Relaxed surfaces of NiGa2 (Immm)

Miller indices refer to the conventional cell with roughly a = 4.0 Å, b = 5.8 Å, c = 11.4 Å. A slab's termination, or an adsorbate's site, needn't be the most stable one. Unless it was free, the lattice is the bulk crystal's, which may come from another functional.

A (112) slab (24 Ga and 12 Ni atoms), relaxed in r2SCAN:
36
Lattice="6.6952 0 0 1.3145 6.8698 0 0 0 24.7521" pbc="T T F"
Ga 3.378 3.036 7.13
Ga 1.119 4.477 7.607
Ni 3.364 5.317 7.763
Ga 5.644 6.098 7.775
Ga 2.185 0.781 8.216
Ni 7.905 6.782 8.266
Ga 6.709 2.377 8.452
Ni 4.495 1.515 8.591
Ga 4.532 3.94 9.292
Ga 2.319 5.448 9.924
Ga 5.328 0.041 10.371
Ni 0.904 0.985 10.444
Ga 3.181 1.722 10.617
Ni 5.513 2.51 10.943
Ga 1.117 3.305 11.162
Ni 3.405 4.05 11.523
Ga 5.653 5.021 11.59
Ga 3.362 6.48 12.1
Ga 6.52 1.03 12.652
Ga 4.229 2.489 13.162
Ni 6.476 3.46 13.229
Ga 2.07 4.205 13.59
Ni 4.368 5 13.809
Ga 6.701 5.788 14.136
Ni 2.282 6.525 14.308
Ga 3.239 0.599 14.381
Ga 0.867 2.062 14.829
Ga 5.349 3.57 15.46
Ni 5.386 5.995 16.161
Ga 3.173 5.133 16.3
Ni 1.977 0.728 16.486
Ga 7.696 6.729 16.536
Ga 4.237 1.412 16.977
Ni 6.518 2.193 16.989
Ga 2.067 3.033 17.145
Ga 6.504 4.474 17.623

A (100) slab (36 Ga and 18 Ni atoms), relaxed in r2SCAN:
54
Lattice="5.7673 0 0 0 11.4184 0 0 0 23.8733" pbc="T T F"
Ga 1.441 1.909 6.877
Ga 4.326 1.909 6.877
Ga 1.3 5.709 6.912
Ga 4.468 5.709 6.912
Ga 1.441 9.509 6.877
Ga 4.326 9.509 6.877
Ni 2.884 3.81 7.057
Ni 2.884 7.609 7.057
Ni 0 0 7.159
Ga 1.401 3.74 8.932
Ga 4.366 3.74 8.932
Ga 1.401 7.678 8.932
Ga 4.366 7.678 8.932
Ga 1.656 0 8.98
Ga 4.112 0 8.98
Ni 0 1.807 9.039
Ni 2.884 5.709 8.998
Ni 0 9.612 9.039
Ga 1.49 1.962 10.95
Ga 4.277 1.962 10.95
Ga 1.223 5.709 10.92
Ga 4.544 5.709 10.92
Ga 1.49 9.456 10.95
Ga 4.277 9.456 10.95
Ni 0 0 10.972
Ni 2.884 3.929 10.961
Ni 2.884 7.489 10.961
Ni 0 1.78 12.912
Ga 1.393 3.747 12.924
Ga 4.374 3.747 12.924
Ni 2.884 5.709 12.901
Ga 1.393 7.672 12.924
Ga 4.374 7.672 12.924
Ni 0 9.638 12.912
Ga 1.661 0 12.954
Ga 4.106 0 12.954
Ni 2.884 3.903 14.835
Ni 2.884 7.516 14.835
Ni 0 0 14.875
Ga 1.482 1.969 14.942
Ga 4.285 1.969 14.942
Ga 1.228 5.709 14.894
Ga 4.539 5.709 14.894
Ga 1.482 9.449 14.942
Ga 4.285 9.449 14.942
Ni 2.884 5.709 16.714
Ni 0 1.9 16.817
Ni 0 9.519 16.817
Ga 1.584 0 16.961
Ga 4.183 0 16.961
Ga 1.443 3.8 16.996
Ga 4.324 3.8 16.996
Ga 1.443 7.618 16.996
Ga 4.324 7.618 16.996

A (123) slab (36 Ga and 18 Ni atoms), relaxed in r2SCAN:
54
Lattice="6.6952 0 0 0.1449 9.7919 0 0 0 24.2133" pbc="T T F"
Ga 2.169 0.791 7.03
Ga 4.056 3.801 6.958
Ga 2.555 5.862 6.953
Ga 4.493 8.916 6.979
Ga 6.587 2.334 7.063
Ni 4.433 1.506 7.242
Ni 2.227 8.187 7.186
Ga 6.734 7.287 7.286
Ni 6.745 9.701 7.291
Ga 5.609 5.7 8.837
Ga 1.098 4.064 9.012
Ga 3.174 2.338 9.127
Ni 3.389 4.814 9.138
Ga 3.279 7.277 9.086
Ni 0.909 1.593 9.166
Ni 5.488 3.214 9.176
Ga 5.354 0.654 9.294
Ga 1.154 8.935 9.254
Ni 6.468 4.801 11.024
Ga 2.038 5.583 11.047
Ga 4.462 8.999 10.974
Ga 2.02 0.754 11.106
Ni 4.351 6.426 11.085
Ga 6.646 7.271 11.058
Ga 6.524 2.332 11.202
Ga 4.198 3.868 11.243
Ni 2.23 8.06 11.2
Ga 3.2 2.419 12.971
Ga 0.874 3.956 13.012
Ni 5.312 8.02 13.014
Ga 5.378 5.534 13.108
Ni 3.192 9.653 13.128
Ga 5.36 0.704 13.166
Ni 0.93 1.486 13.189
Ga 3.081 7.08 13.239
Ga 0.897 8.809 13.155
Ga 2.044 5.634 14.92
Ni 1.91 3.074 15.037
Ni 6.489 4.695 15.048
Ga 6.389 7.144 14.96
Ni 4.008 1.474 15.075
Ga 4.224 3.95 15.087
Ga 4.263 8.803 15.128
Ga 6.299 2.223 15.202
Ga 1.789 0.588 15.376
Ni 0.797 6.379 16.922
Ga 0.809 8.792 16.928
Ni 2.965 4.781 16.971
Ni 5.316 7.893 17.027
Ga 0.811 3.954 17.15
Ga 5.229 5.497 17.183
Ga 3.05 7.163 17.234
Ga 4.843 0.425 17.261
Ga 3.341 2.486 17.255

A (011) slab (18 Ga and 9 Ni atoms), relaxed in r2SCAN:
27
Lattice="3.9573 0 0 1.9787 6.3961 0 0 0 28.6787" pbc="T T F"
Ga 3.957 4.434 7.06
Ga 1.979 2.046 7.831
Ni 1.979 4.33 8.37
Ga 3.957 0.304 8.577
Ni 3.957 2.675 9.26
Ga 3.957 5.088 9.717
Ni 1.979 1.045 10.05
Ga 1.979 3.403 10.648
Ga 3.957 1.546 11.397
Ga 3.957 6.272 12.146
Ga 1.979 4.474 12.873
Ni 3.957 0.428 13.52
Ga 3.957 2.794 13.903
Ni 3.957 5.2 14.339
Ga 1.979 1.211 14.776
Ni 1.979 3.577 15.158
Ga 1.979 5.927 15.805
Ga 3.957 4.129 16.532
Ga 1.979 2.458 17.282
Ga 3.957 0.601 18.03
Ni 3.957 2.96 18.629
Ga 3.957 5.312 18.962
Ni 1.979 1.329 19.419
Ga 1.979 3.701 20.101
Ni 1.979 6.07 20.309
Ga 3.957 1.958 20.848
Ga 3.957 5.966 21.619
